Relaxed surfaces of Dy4CoCd (F-43m)

Miller indices refer to the conventional cell with roughly a = 13.3 Å. A slab's termination, or an adsorbate's site, needn't be the most stable one. Unless it was free, the lattice is the bulk crystal's, which may come from another functional.

A (111) slab (8 Cd, 8 Co and 32 Dy atoms), relaxed in r2SCAN with the first 20 atoms held:
48
Lattice="9.4257 0 0 -4.7128 8.1629 0 0 0 29.0806" pbc="T T F"
Dy 0 3.39 11.787
Dy -1.777 6.468 11.787
Dy 1.777 6.468 11.787
Cd 1.504 0.868 13.57
Cd 7.922 0.868 13.57
Co 0 5.442 13.58
Cd 4.713 6.426 13.57
Dy 4.713 0.663 13.715
Dy 2.931 3.75 13.715
Dy 6.495 3.75 13.715
Dy 0 3.344 15.366
Dy -1.817 6.491 15.366
Dy 1.817 6.491 15.366
Cd 0 0 16.025
Dy 2.936 1.695 16.581
Dy 6.49 1.695 16.581
Dy 4.713 4.773 16.581
Co -2.064 4.25 16.95
Co 2.064 4.25 16.95
Co 0 7.825 16.95
Dy 1.793 1.035 7.771
Dy 7.632 1.035 7.771
Dy 4.713 6.092 7.771
Cd 4.713 2.721 8.321
Dy -1.824 4.389 8.917
Dy 1.824 4.389 8.917
Dy 0 7.548 8.917
Co 0 2.358 9.278
Co -2.671 6.984 9.278
Co 2.671 6.984 9.278
Dy 0 0 10.603
Dy 2.937 1.696 10.807
Dy 6.489 1.696 10.807
Dy 4.713 4.772 10.807
Dy 0 5.442 18.238
Dy 0 2.029 18.569
Dy -2.956 7.148 18.569
Dy 2.956 7.148 18.569
Dy 4.713 0.69 19.473
Dy 2.954 3.737 19.473
Dy 6.472 3.737 19.473
Co 4.713 2.721 21.119
Cd 0 3.732 21.207
Cd -1.481 6.297 21.207
Cd 1.481 6.297 21.207
Dy 1.94 1.12 21.431
Dy 7.486 1.12 21.431
Dy 4.713 5.923 21.431

A (100) slab (8 Cd, 8 Co and 32 Dy atoms), relaxed in r2SCAN with the first 19 atoms held:
48
Lattice="9.4257 0 0 0 9.4257 0 0 0 27.8599" pbc="T T F"
Cd 1.504 4.713 11.398
Cd 7.922 4.713 11.398
Dy 4.713 4.713 11.649
Dy 2.936 1.777 12.462
Dy 6.49 1.777 12.462
Dy 2.936 7.648 12.462
Dy 6.49 7.648 12.462
Dy 0 0 13.274
Cd 0 3.209 13.525
Cd 0 6.217 13.525
Co 4.713 2.649 14.335
Co 4.713 6.776 14.335
Dy 2.896 4.713 14.51
Dy 6.529 4.713 14.51
Dy 4.713 0 14.975
Dy 1.782 1.782 15.794
Dy 7.644 1.782 15.794
Dy 1.782 7.644 15.794
Dy 7.644 7.644 15.794
Dy 1.653 0 7.848
Dy 7.773 0 7.848
Co 0 2.151 8.08
Co 0 7.274 8.08
Dy 0 4.713 8.211
Dy 2.817 2.872 9.099
Dy 6.609 2.872 9.099
Dy 2.817 6.554 9.099
Dy 6.609 6.554 9.099
Dy 4.713 0 9.92
Co 2.135 0 10.483
Co 7.291 0 10.483
Dy 0 1.79 10.517
Dy 0 7.636 10.517
Dy 0 4.713 16.683
Dy 4.713 2.867 17.062
Dy 4.713 6.558 17.062
Co 2.749 4.713 17.533
Co 6.677 4.713 17.533
Cd 3.118 0 18.025
Cd 6.308 0 18.025
Dy 0 0 18.212
Dy 1.848 2.915 19.068
Dy 7.577 2.915 19.068
Dy 1.848 6.51 19.068
Dy 7.577 6.51 19.068
Dy 4.713 4.713 19.755
Cd 4.713 1.484 20.033
Cd 4.713 7.941 20.033

A (110) slab (12 Cd, 12 Co and 48 Dy atoms), relaxed in r2SCAN with the first 24 atoms held:
72
Lattice="9.4257 0 0 0 13.3299 0 0 0 27.9747" pbc="T T F"
Dy 0 0.819 12.383
Dy 4.713 2.52 12.383
Co 2.649 5.206 12.383
Co 6.776 5.206 12.383
Dy 0 5.846 12.383
Dy 2.896 7.949 12.383
Dy 6.529 7.949 12.383
Dy 4.713 10.81 12.383
Cd 1.504 11.061 12.383
Cd 7.922 11.061 12.383
Cd 0 8.934 13.887
Dy 2.931 0 14.165
Dy 6.495 0 14.165
Dy 1.777 3.332 14.16
Dy 7.648 3.332 14.16
Dy 4.713 5.38 14.199
Co 4.713 8.124 14.446
Co 0 1.459 15.032
Dy 1.782 6.665 15.314
Dy 7.644 6.665 15.314
Dy 2.936 9.997 15.318
Dy 6.49 9.997 15.318
Dy 0 12.045 15.279
Cd 4.713 2.269 15.592
Dy 0 10.937 6.873
Dy 1.854 1.097 7.541
Dy 7.572 1.097 7.541
Dy 4.713 12.206 7.572
Dy 4.713 7.297 7.699
Dy 0 4.012 7.82
Cd 3.231 4.313 7.776
Cd 6.195 4.313 7.776
Co 2.135 11.984 8.104
Co 7.291 11.984 8.104
Cd 4.713 2.084 9.011
Co 0 1.732 9.304
Dy 2.842 9.922 9.46
Dy 6.584 9.922 9.46
Dy 1.843 6.595 9.58
Dy 7.582 6.595 9.58
Dy 0 12.285 9.72
Co 4.713 7.986 10.091
Dy 3.007 13.282 10.549
Dy 6.418 13.282 10.549
Dy 1.787 3.264 10.593
Dy 7.639 3.264 10.593
Dy 4.713 5.34 10.606
Cd 0 8.907 10.837
Dy 1.828 1.372 17.067
Dy 7.598 1.372 17.067
Dy 0 4.216 17.112
Cd 3.203 4.399 17.133
Cd 6.223 4.399 17.133
Dy 4.713 7.44 17.057
Dy 0 9.071 17.115
Dy 4.713 12.501 17.089
Co 2.134 11.95 17.331
Co 7.292 11.95 17.331
Cd 4.713 2.22 18.73
Dy 0 12.08 18.749
Dy 2.95 9.935 18.826
Dy 6.476 9.935 18.826
Dy 1.867 6.712 18.944
Dy 7.559 6.712 18.944
Co 0 1.64 19.133
Co 4.713 7.679 19.526
Dy 2.805 13.306 19.822
Dy 6.62 13.306 19.822
Dy 1.737 3.291 19.92
Dy 7.689 3.291 19.92
Dy 4.713 5.269 19.973
Cd 0 9.191 20.166

A (331) slab (16 Cd, 16 Co and 64 Dy atoms), relaxed in r2SCAN with the first 39 atoms held:
96
Lattice="9.4257 0 0 4.7128 20.5427 0 0 0 27.7031" pbc="T T F"
Cd 3.209 4.279 11.835
Cd 6.217 4.279 11.835
Dy 9.426 12.141 11.848
Dy 9.426 4.034 11.892
Dy 7.648 16.891 11.878
Dy 11.203 16.891 11.878
Dy 2.936 10.138 12.279
Dy 6.49 10.138 12.279
Dy 1.817 1.25 12.548
Dy 7.609 1.25 12.548
Dy 6.495 13.647 12.638
Dy 12.356 13.647 12.638
Dy 1.782 6.896 13.049
Dy 7.644 6.896 13.049
Dy 9.426 19.745 13.031
Co 6.776 19.122 13.178
Co 12.075 19.122 13.178
Co 4.713 8.515 13.558
Cd 4.713 2.554 13.786
Dy 4.713 16.508 13.794
Cd 9.426 9.432 13.917
Dy 9.426 14.853 14.184
Dy 4.713 5.901 14.428
Co 9.426 1.894 14.517
Dy 1.777 3.917 14.936
Dy 7.648 3.917 14.936
Cd 7.922 11.847 14.893
Cd 10.929 11.847 14.893
Dy 4.713 19.709 14.906
Dy 4.713 11.603 14.95
Dy 7.648 17.707 15.337
Dy 11.203 17.707 15.337
Dy 2.896 8.819 15.607
Dy 6.529 8.819 15.607
Dy 2.931 0.672 15.696
Dy 6.495 0.672 15.696
Dy 9.426 6.771 16.089
Dy 6.495 14.464 16.107
Dy 12.356 14.464 16.107
Cd 9.426 8.208 7.778
Dy 4.713 20.027 8.239
Dy 9.426 11.402 8.446
Co 4.713 7.034 8.749
Dy 4.713 4.545 8.813
Dy 2.919 9.302 8.889
Dy 6.506 9.302 8.889
Dy 9.426 16.943 8.879
Cd 6.21 17.226 8.951
Cd 12.642 17.226 8.951
Dy 1.769 2.56 9.335
Dy 7.657 2.56 9.335
Dy 1.865 6.141 9.548
Dy 7.561 6.141 9.548
Dy 7.598 14.211 9.542
Dy 11.253 14.211 9.542
Dy 4.713 12.158 9.994
Dy 7.62 19.853 10.117
Dy 11.231 19.853 10.117
Co 7.381 11.517 10.157
Co 11.47 11.517 10.157
Co 9.426 0.941 10.358
Dy 9.426 8.891 10.711
Cd 4.713 15.415 10.73
Cd 4.713 1.852 10.789
Dy 4.713 7.267 11.187
Co 9.426 14.914 11.338
Dy 4.713 18.876 11.429
Co 2.543 6.258 16.51
Co 6.883 6.258 16.51
Co 9.426 16.383 16.841
Dy 4.713 3.285 17.019
Cd 9.426 10.06 16.967
Dy 9.426 1.811 17.139
Cd 4.713 16.926 17.097
Dy 9.426 13.579 17.227
Co 4.713 9.435 17.588
Dy 4.713 6.563 17.837
Dy 9.426 19.166 17.862
Cd 6.186 19.339 17.914
Cd 12.665 19.339 17.914
Dy 2.897 11.426 17.996
Dy 6.528 11.426 17.996
Dy 1.735 4.561 18.43
Dy 7.691 4.561 18.43
Dy 1.949 8.105 18.613
Dy 7.476 8.105 18.613
Dy 7.586 16.365 18.738
Dy 11.265 16.365 18.738
Co 7.288 13.818 18.79
Co 11.563 13.818 18.79
Dy 2.59 1.401 19.234
Dy 6.835 1.401 19.234
Dy 4.713 14.239 19.198
Co 9.426 2.716 19.388
Cd 4.713 3.893 19.895
Dy 9.426 13.435 20.337
